Relaxed structures from a DFT study of W on S's site beside a vacancy of S in the same plane in free-standing monolayer 2H-WS2

They can include metastable forms and reference structures, such as a clean host or a free molecule. Learned potentials proposed many of the starting structures, and made any amorphous part.

A slab (S70W37, charge -2), relaxed in HSE06:
107
Lattice="18.9535 0 0 -9.4768 16.4142 0 0 0 19" pbc="T T F"
S 15.6 1.69 7.759
S 0.043 1.856 7.809
S -1.564 4.678 7.751
S 3.277 1.766 7.913
S 12.586 1.81 8.028
S 1.563 4.599 7.998
S 14.197 4.577 7.963
S -3.188 7.335 7.966
S 0.028 7.34 7.982
S -1.578 10.067 8.038
S 4.694 15.445 8.032
S -7.918 15.529 8.038
S -4.707 15.48 8.044
S 7.908 15.49 8.001
S 6.359 1.823 8.067
S 9.476 1.824 8.087
S 4.73 4.588 8.086
S 7.894 4.573 8.117
S 11.045 4.566 8.083
S 3.169 7.272 8.116
S 6.311 7.3 8.141
S 9.464 7.302 8.126
S 12.616 7.304 8.073
S 1.593 10.019 8.101
S 4.739 10.015 8.138
S 7.89 10.028 8.137
S 11.041 10.037 8.112
S -4.76 10.051 8.066
S 3.154 12.738 8.106
S -6.335 12.779 8.08
S -3.158 12.771 8.071
S 0.006 12.763 8.084
S 6.319 12.75 8.104
S 9.473 12.768 8.094
S -1.565 15.495 8.075
S 1.563 15.482 8.075
W 17.209 2.793 9.153
W 1.663 2.696 9.432
W -3.065 5.462 9.43
W 15.779 0.006 9.51
W -0.055 0.149 9.515
W 14.248 2.704 9.495
W -0.139 5.517 9.476
W -1.579 8.206 9.543
W 3.179 0.018 9.56
W 4.744 2.72 9.588
W 11.067 2.734 9.63
W 3.107 5.425 9.627
W 12.667 5.464 9.598
W -4.732 8.206 9.596
W 1.553 8.176 9.637
W -3.163 10.942 9.617
W -0.006 10.935 9.634
W -6.321 10.958 9.647
W -7.912 13.723 9.623
W -4.74 13.683 9.625
W -1.579 13.674 9.636
W 1.577 13.671 9.65
W 4.734 13.676 9.645
W 7.901 13.715 9.625
W -3.15 16.407 9.62
W 0.004 16.41 9.641
W 3.156 16.409 9.602
W 7.906 2.732 9.652
W 6.302 5.464 9.677
W 9.486 5.469 9.67
W 4.723 8.192 9.695
W 7.894 8.207 9.697
W 11.062 8.208 9.663
W 3.15 10.929 9.678
W 6.315 10.947 9.689
W 9.475 10.959 9.675
S 15.98 1.899 11.005
W -0.296 2.645 11.017
S 3.128 1.819 11.102
S 12.712 1.838 11.133
S 1.287 4.464 11.139
S 14.373 4.524 11.06
S -3.1 7.198 11.084
S -0.099 7.218 11.139
S 4.77 15.548 11.145
S -7.961 15.645 11.104
S 7.908 15.635 11.111
S 6.302 1.814 11.18
S 9.497 1.82 11.2
S 4.688 4.511 11.191
S 7.899 4.547 11.223
S 11.114 4.553 11.192
S 3.102 7.235 11.21
S 6.305 7.279 11.249
S 9.496 7.29 11.235
S 12.681 7.272 11.178
S -4.726 10.015 11.18
S -1.594 9.991 11.154
S 1.546 9.996 11.207
S 4.726 10.027 11.246
S 7.902 10.046 11.245
S 11.069 10.042 11.219
S -6.333 12.806 11.19
S -3.166 12.76 11.184
S -0.009 12.755 11.199
S 3.156 12.773 11.217
S 6.332 12.812 11.211
S 9.477 12.825 11.2
S -4.757 15.517 11.161
S -1.583 15.499 11.193
S 1.595 15.511 11.192

A slab (S70W37, charge +2), relaxed in rev-vdW-DF2:
107
Lattice="19.0394 0 0 -9.5197 16.4886 0 0 0 19" pbc="T T F"
S 0.025 1.804 7.71
S -1.6 4.703 7.713
S 15.774 1.762 7.849
S 3.247 1.791 7.912
S 14.235 4.611 7.934
S 1.579 4.651 7.924
S -3.214 7.367 7.936
S 0.03 7.342 7.988
S 12.652 7.343 8.042
S -4.775 10.092 8.038
S -1.572 10.096 8.034
S -6.35 12.816 8.045
S -3.152 12.822 8.047
S -7.917 15.549 7.977
S -4.712 15.549 8.011
S 7.938 15.568 8.031
S 6.368 1.844 8.053
S 9.523 1.842 8.084
S 12.68 1.841 8.051
S 4.735 4.612 8.077
S 7.912 4.596 8.105
S 11.078 4.59 8.071
S 3.185 7.301 8.116
S 6.326 7.332 8.135
S 9.486 7.335 8.106
S 1.611 10.062 8.101
S 4.761 10.06 8.144
S 7.912 10.073 8.127
S 11.079 10.08 8.081
S 0.028 12.823 8.083
S 3.191 12.808 8.121
S 6.351 12.816 8.119
S 9.498 12.817 8.077
S 4.754 15.545 8.074
S -1.555 15.573 8.065
S 1.602 15.568 8.088
W -1.577 2.835 9.174
W 1.546 2.728 9.352
W -0.112 5.428 9.446
W -3.138 5.487 9.413
W 0.04 0.123 9.519
W 14.358 2.786 9.529
W -6.343 16.474 9.534
W 6.354 0 9.617
W 12.717 0.019 9.645
W 15.898 0.045 9.571
W 4.731 2.743 9.593
W 11.121 2.762 9.648
W 3.098 5.435 9.644
W 12.709 5.504 9.603
W -1.596 8.211 9.55
W 14.276 8.239 9.589
W -3.173 10.983 9.615
W 0.002 10.977 9.648
W 12.688 10.995 9.633
W -4.753 13.737 9.61
W -1.577 13.737 9.641
W -7.937 13.756 9.608
W 9.535 0.007 9.656
W 7.929 2.751 9.661
W 6.317 5.488 9.692
W 9.514 5.5 9.675
W 1.564 8.201 9.654
W 4.741 8.223 9.72
W 7.92 8.243 9.706
W 11.097 8.248 9.656
W 3.171 10.979 9.704
W 6.345 10.996 9.714
W 9.515 11.002 9.676
W 1.6 13.742 9.676
W 4.777 13.75 9.687
W 7.95 13.778 9.659
S 3.052 1.824 11.067
S 16.124 1.978 11.065
W -0.243 2.272 11.144
S 14.416 4.597 11.086
S -3.143 7.234 11.086
S -0.087 7.193 11.115
S -7.94 15.647 11.126
S 6.305 1.827 11.198
S 9.535 1.84 11.23
S 12.79 1.887 11.174
S 1.192 4.343 11.188
S 4.687 4.528 11.219
S 11.147 4.59 11.217
S 3.107 7.251 11.246
S 12.719 7.322 11.192
S -1.602 10.018 11.177
S 1.554 10.033 11.244
S -4.751 10.057 11.188
S 11.12 10.084 11.233
S -6.347 12.845 11.193
S -3.177 12.814 11.198
S -0.006 12.813 11.23
S 9.541 12.865 11.227
S -4.78 15.584 11.161
S -1.591 15.575 11.213
S 1.611 15.596 11.235
S 4.815 15.638 11.207
S 7.993 15.715 11.171
S 7.924 4.569 11.251
S 6.331 7.306 11.287
S 9.532 7.326 11.258
S 4.749 10.068 11.29
S 7.944 10.086 11.277
S 3.18 12.835 11.265
S 6.376 12.866 11.264

A slab (S70W37, charge +1, net moment 1 μB), relaxed in rev-vdW-DF2:
107
Lattice="19.0394 0 0 -9.5197 16.4886 0 0 0 19" pbc="T T F"
S 0.039 1.794 7.722
S -1.603 4.691 7.734
S 15.764 1.764 7.838
S 3.255 1.782 7.919
S 1.559 4.644 7.943
S 14.242 4.604 7.944
S -3.216 7.375 7.941
S 12.685 1.844 8.048
S 0.021 7.342 7.989
S 12.657 7.341 8.049
S -4.78 10.096 8.046
S -1.578 10.101 8.034
S -4.719 15.548 8.021
S -7.931 15.56 8.002
S 7.944 15.558 8.012
S 6.374 1.839 8.056
S 9.528 1.841 8.084
S 4.736 4.607 8.073
S 7.918 4.593 8.104
S 11.084 4.589 8.073
S 3.177 7.299 8.111
S 6.328 7.329 8.129
S 9.492 7.333 8.107
S 1.603 10.058 8.096
S 4.758 10.056 8.134
S 7.916 10.07 8.123
S 11.083 10.08 8.087
S -6.355 12.823 8.057
S -3.16 12.825 8.054
S 0.021 12.823 8.08
S 3.183 12.804 8.108
S 6.35 12.81 8.104
S 9.508 12.815 8.077
S 4.748 15.543 8.054
S -1.559 15.572 8.068
S 1.598 15.569 8.082
W -1.563 2.804 9.176
W 1.556 2.716 9.371
W -3.128 5.507 9.421
W 0.005 0.127 9.526
W 14.358 2.784 9.529
W -0.14 5.454 9.469
W 12.718 0.016 9.634
W 15.9 0.029 9.55
W 4.74 2.742 9.594
W 11.126 2.76 9.648
W 3.1 5.435 9.639
W 12.712 5.5 9.606
W -1.601 8.22 9.554
W 14.276 8.243 9.596
W -3.176 10.987 9.62
W -0.001 10.979 9.645
W 12.687 10.999 9.642
W -4.756 13.74 9.621
W -1.579 13.737 9.643
W -7.941 13.762 9.621
W 7.947 13.77 9.645
W -6.339 16.48 9.55
W -3.166 16.487 9.623
W 9.534 0.005 9.655
W 7.934 2.749 9.66
W 6.318 5.486 9.686
W 9.517 5.498 9.675
W 1.559 8.201 9.651
W 4.738 8.221 9.71
W 7.92 8.241 9.702
W 11.1 8.247 9.66
W 3.168 10.977 9.693
W 6.343 10.993 9.702
W 9.514 11.001 9.676
W 1.598 13.741 9.667
W 4.772 13.747 9.669
S 16.139 1.951 11.047
S 3.07 1.828 11.076
S 14.426 4.596 11.092
S -3.14 7.243 11.101
S -0.097 7.211 11.133
S -7.96 15.668 11.135
S 6.312 1.827 11.2
S 9.54 1.838 11.229
S 12.795 1.88 11.17
W -0.232 2.386 11.166
S 1.232 4.389 11.179
S 4.691 4.531 11.217
S 7.925 4.569 11.249
S 11.151 4.587 11.22
S 3.108 7.252 11.241
S 12.721 7.318 11.197
S -1.602 10.026 11.179
S 1.554 10.034 11.238
S -4.752 10.059 11.195
S 11.117 10.083 11.237
S -6.352 12.85 11.204
S -3.177 12.816 11.203
S -0.003 12.814 11.226
S 6.369 12.863 11.248
S 9.53 12.866 11.226
S -4.778 15.585 11.173
S -1.588 15.574 11.215
S 1.615 15.593 11.227
S 4.817 15.631 11.189
S 7.978 15.697 11.156
S 6.329 7.306 11.278
S 9.53 7.325 11.257
S 4.747 10.067 11.278
S 7.938 10.085 11.271
S 3.18 12.833 11.251

A slab (S70W37), relaxed in rev-vdW-DF2:
107
Lattice="19.0394 0 0 -9.5197 16.4886 0 0 0 19" pbc="T T F"
S 0.064 1.775 7.72
S -1.609 4.685 7.739
S 15.744 1.761 7.82
S 3.268 1.776 7.927
S -3.218 7.389 7.944
S 1.53 4.632 7.977
S 14.248 4.607 7.956
S 0.015 7.35 7.99
S -1.582 10.116 8.033
S -4.718 15.549 8.031
S 4.74 15.539 8.04
S 7.947 15.544 7.993
S -7.931 15.56 8.016
S 6.381 1.837 8.065
S 9.531 1.842 8.092
S 12.687 1.849 8.05
S 4.735 4.602 8.077
S 7.92 4.592 8.113
S 11.087 4.589 8.08
S 3.168 7.296 8.116
S 6.326 7.325 8.135
S 9.495 7.331 8.117
S 12.658 7.34 8.06
S -4.782 10.101 8.054
S 1.598 10.057 8.098
S 4.754 10.051 8.133
S 7.917 10.065 8.126
S 11.085 10.078 8.096
S -6.355 12.826 8.067
S -3.162 12.832 8.062
S 0.019 12.828 8.082
S 3.177 12.801 8.104
S 6.347 12.802 8.097
S 9.515 12.81 8.079
S -1.559 15.575 8.075
S 1.595 15.572 8.083
W -1.551 2.773 9.15
W 1.565 2.69 9.393
W -3.106 5.535 9.425
W 15.903 0.013 9.53
W -0.013 0.119 9.522
W 14.362 2.787 9.527
W -0.199 5.502 9.495
W 12.72 0.016 9.629
W 4.747 2.741 9.6
W 3.098 5.433 9.638
W 12.714 5.499 9.612
W -4.763 8.248 9.603
W -1.603 8.241 9.555
W -3.178 10.994 9.625
W -0.003 10.985 9.647
W -4.757 13.743 9.631
W -1.578 13.741 9.648
W -7.942 13.763 9.628
W 7.945 13.764 9.635
W -6.33 16.484 9.562
W -3.164 16.485 9.632
W 9.536 0.006 9.66
W 7.939 2.748 9.669
W 11.13 2.761 9.654
W 6.316 5.483 9.691
W 9.52 5.496 9.684
W 1.551 8.201 9.654
W 4.732 8.218 9.71
W 7.919 8.238 9.707
W 11.101 8.246 9.669
W -6.352 11.002 9.652
W 3.164 10.976 9.691
W 6.34 10.989 9.699
W 9.513 10.999 9.68
W 1.597 13.743 9.666
W 4.769 13.745 9.659
S 16.158 1.931 11.021
S 3.086 1.826 11.087
W -0.252 2.474 11.149
S 14.446 4.602 11.093
S -3.131 7.257 11.114
S -7.972 15.678 11.136
S 7.971 15.685 11.142
S 6.317 1.827 11.208
S 9.546 1.838 11.236
S 12.805 1.878 11.167
S 1.227 4.421 11.17
S 4.688 4.53 11.222
S 11.156 4.585 11.229
S -0.117 7.238 11.159
S 3.102 7.249 11.243
S 12.725 7.316 11.204
S -1.603 10.04 11.182
S 1.552 10.037 11.238
S -4.751 10.063 11.203
S 11.115 10.084 11.244
S -3.176 12.82 11.21
S 0 12.818 11.229
S 3.181 12.833 11.247
S -6.355 12.854 11.213
S 6.365 12.861 11.239
S 9.524 12.866 11.226
S -4.776 15.586 11.186
S -1.584 15.575 11.223
S 1.621 15.594 11.227
S 4.823 15.628 11.176
S 7.924 4.569 11.255
S 6.324 7.305 11.28
S 9.529 7.325 11.264
S 4.743 10.065 11.276
S 7.933 10.084 11.272

A slab (S70W37, charge -1, net moment 1 μB), relaxed in rev-vdW-DF2:
107
Lattice="19.0394 0 0 -9.5197 16.4886 0 0 0 19" pbc="T T F"
S 0.05 1.78 7.736
S -1.602 4.672 7.719
S 15.76 1.767 7.846
S 3.251 1.785 7.934
S -3.211 7.393 7.934
S 1.551 4.641 7.953
S 14.255 4.594 7.964
S 0.017 7.354 7.978
S -4.778 10.102 8.049
S -1.579 10.124 8.025
S 7.944 15.543 7.992
S -7.931 15.559 8.01
S -4.721 15.555 8.034
S 6.375 1.839 8.074
S 9.533 1.842 8.104
S 12.695 1.845 8.066
S 4.741 4.6 8.079
S 7.923 4.588 8.121
S 11.092 4.583 8.089
S 3.175 7.302 8.109
S 6.329 7.322 8.137
S 9.498 7.325 8.12
S 12.663 7.334 8.06
S 1.6 10.063 8.094
S 4.754 10.053 8.133
S 7.918 10.062 8.126
S 11.089 10.074 8.094
S -6.351 12.827 8.063
S -3.161 12.839 8.062
S 0.02 12.835 8.086
S 3.177 12.807 8.109
S 6.342 12.802 8.097
S 9.515 12.807 8.076
S 4.745 15.546 8.054
S -1.559 15.58 8.082
S 1.598 15.576 8.094
W -1.532 2.791 9.189
W 1.539 2.715 9.386
W -3.092 5.532 9.412
W 15.912 0.012 9.545
W -0.013 0.102 9.523
W 14.37 2.781 9.544
W -0.18 5.484 9.469
W -1.604 8.248 9.541
W 12.722 0.015 9.644
W 4.738 2.743 9.604
W 3.101 5.441 9.63
W 12.722 5.495 9.615
W -4.755 8.247 9.594
W 1.555 8.203 9.645
W -6.349 11.002 9.647
W -3.174 10.998 9.62
W -0.003 10.989 9.644
W -4.757 13.745 9.631
W -7.941 13.76 9.624
W 7.943 13.758 9.633
W -6.339 16.484 9.563
W -3.167 16.487 9.638
W 9.536 0.006 9.671
W 7.936 2.747 9.678
W 11.134 2.758 9.666
W 6.317 5.482 9.694
W 9.524 5.493 9.69
W 4.734 8.22 9.708
W 7.922 8.236 9.708
W 11.106 8.243 9.668
W 3.164 10.979 9.691
W 6.341 10.989 9.698
W 9.516 10.995 9.677
W -1.578 13.744 9.652
W 1.597 13.745 9.673
W 4.77 13.744 9.665
S 16.171 1.93 11.043
S 3.057 1.834 11.082
S 1.2 4.4 11.144
S 14.464 4.606 11.094
S -0.115 7.227 11.135
S -3.122 7.254 11.104
S -7.978 15.672 11.136
S 7.987 15.676 11.146
S 6.307 1.829 11.213
S 9.544 1.838 11.246
S 12.808 1.877 11.182
W -0.268 2.419 11.216
S 4.681 4.534 11.223
S 11.164 4.586 11.236
S 3.099 7.252 11.237
S 12.735 7.317 11.2
S -1.601 10.038 11.176
S 1.551 10.034 11.233
S -4.746 10.061 11.196
S 11.12 10.083 11.24
S -3.177 12.82 11.21
S -0.002 12.816 11.231
S -6.354 12.852 11.21
S 6.368 12.858 11.241
S 9.525 12.863 11.222
S -4.784 15.588 11.188
S -1.588 15.575 11.229
S 1.62 15.591 11.238
S 4.83 15.625 11.187
S 7.924 4.57 11.261
S 6.324 7.307 11.281
S 9.534 7.325 11.265
S 4.743 10.066 11.275
S 7.936 10.084 11.27
S 3.182 12.832 11.251

A slab (S70W37, charge -2, net moment 2 μB), relaxed in rev-vdW-DF2:
107
Lattice="19.0394 0 0 -9.5197 16.4886 0 0 0 19" pbc="T T F"
S 0.06 1.787 7.739
S -1.585 4.669 7.723
S 15.737 1.751 7.822
S 3.259 1.781 7.92
S 1.561 4.645 7.947
S -3.2 7.388 7.939
S 12.676 1.833 8.047
S 14.262 4.592 7.957
S 0.021 7.358 7.984
S -1.578 10.122 8.03
S 4.733 15.537 8.042
S 7.94 15.54 7.988
S -7.932 15.561 8.007
S -4.723 15.553 8.032
S 6.378 1.836 8.066
S 9.528 1.838 8.096
S 4.743 4.605 8.073
S 7.925 4.589 8.115
S 11.095 4.582 8.082
S 3.178 7.312 8.107
S 6.333 7.327 8.136
S 9.503 7.327 8.12
S 12.671 7.334 8.059
S -4.774 10.099 8.052
S 1.599 10.065 8.098
S 4.755 10.058 8.135
S 7.921 10.065 8.128
S 11.093 10.075 8.097
S -6.35 12.826 8.065
S -3.162 12.836 8.064
S 0.015 12.832 8.086
S 3.174 12.806 8.108
S 6.341 12.804 8.097
S 9.515 12.809 8.078
S -1.564 15.575 8.079
S 1.589 15.567 8.087
W -1.564 2.772 9.174
W 1.577 2.728 9.386
W -3.078 5.521 9.415
W 15.895 0.016 9.535
W -0.019 0.107 9.516
W 14.344 2.752 9.528
W -0.167 5.494 9.472
W -1.598 8.249 9.548
W 3.183 0 9.559
W 12.71 0.011 9.633
W 4.741 2.739 9.595
W 3.104 5.455 9.629
W 12.728 5.491 9.606
W -4.748 8.243 9.596
W 1.558 8.208 9.649
W -3.172 10.997 9.625
W -0.004 10.99 9.648
W -4.757 13.746 9.632
W -7.939 13.762 9.623
W 7.941 13.763 9.631
W -3.168 16.486 9.634
W 9.532 0.003 9.666
W 7.937 2.746 9.671
W 11.131 2.751 9.656
W 6.321 5.483 9.689
W 9.527 5.49 9.685
W 4.736 8.224 9.708
W 7.926 8.238 9.708
W 11.112 8.242 9.668
W -6.346 11.001 9.65
W 3.163 10.982 9.693
W 6.342 10.993 9.7
W 9.519 10.998 9.679
W -1.581 13.743 9.653
W 1.593 13.742 9.672
W 4.765 13.745 9.662
S 16.164 1.931 11.023
S 3.068 1.837 11.086
S 1.24 4.407 11.122
S 14.463 4.582 11.082
S -3.116 7.242 11.107
S -0.108 7.229 11.146
S -7.982 15.682 11.129
S 7.979 15.693 11.139
S 6.309 1.83 11.208
S 9.543 1.836 11.24
S 12.796 1.865 11.179
W -0.277 2.436 11.19
S 4.685 4.535 11.215
S 11.168 4.581 11.227
S 3.104 7.258 11.24
S 12.742 7.308 11.197
S -1.6 10.038 11.182
S 1.552 10.038 11.237
S -4.744 10.058 11.2
S 11.123 10.081 11.241
S -3.179 12.821 11.212
S -0.005 12.818 11.234
S -6.355 12.854 11.211
S 6.366 12.865 11.24
S 9.525 12.869 11.222
S -4.785 15.591 11.186
S -1.591 15.577 11.227
S 1.615 15.59 11.233
S 4.821 15.628 11.181
S 7.926 4.568 11.255
S 6.327 7.306 11.277
S 9.538 7.322 11.262
S 4.745 10.069 11.276
S 7.939 10.085 11.271
S 3.179 12.835 11.251
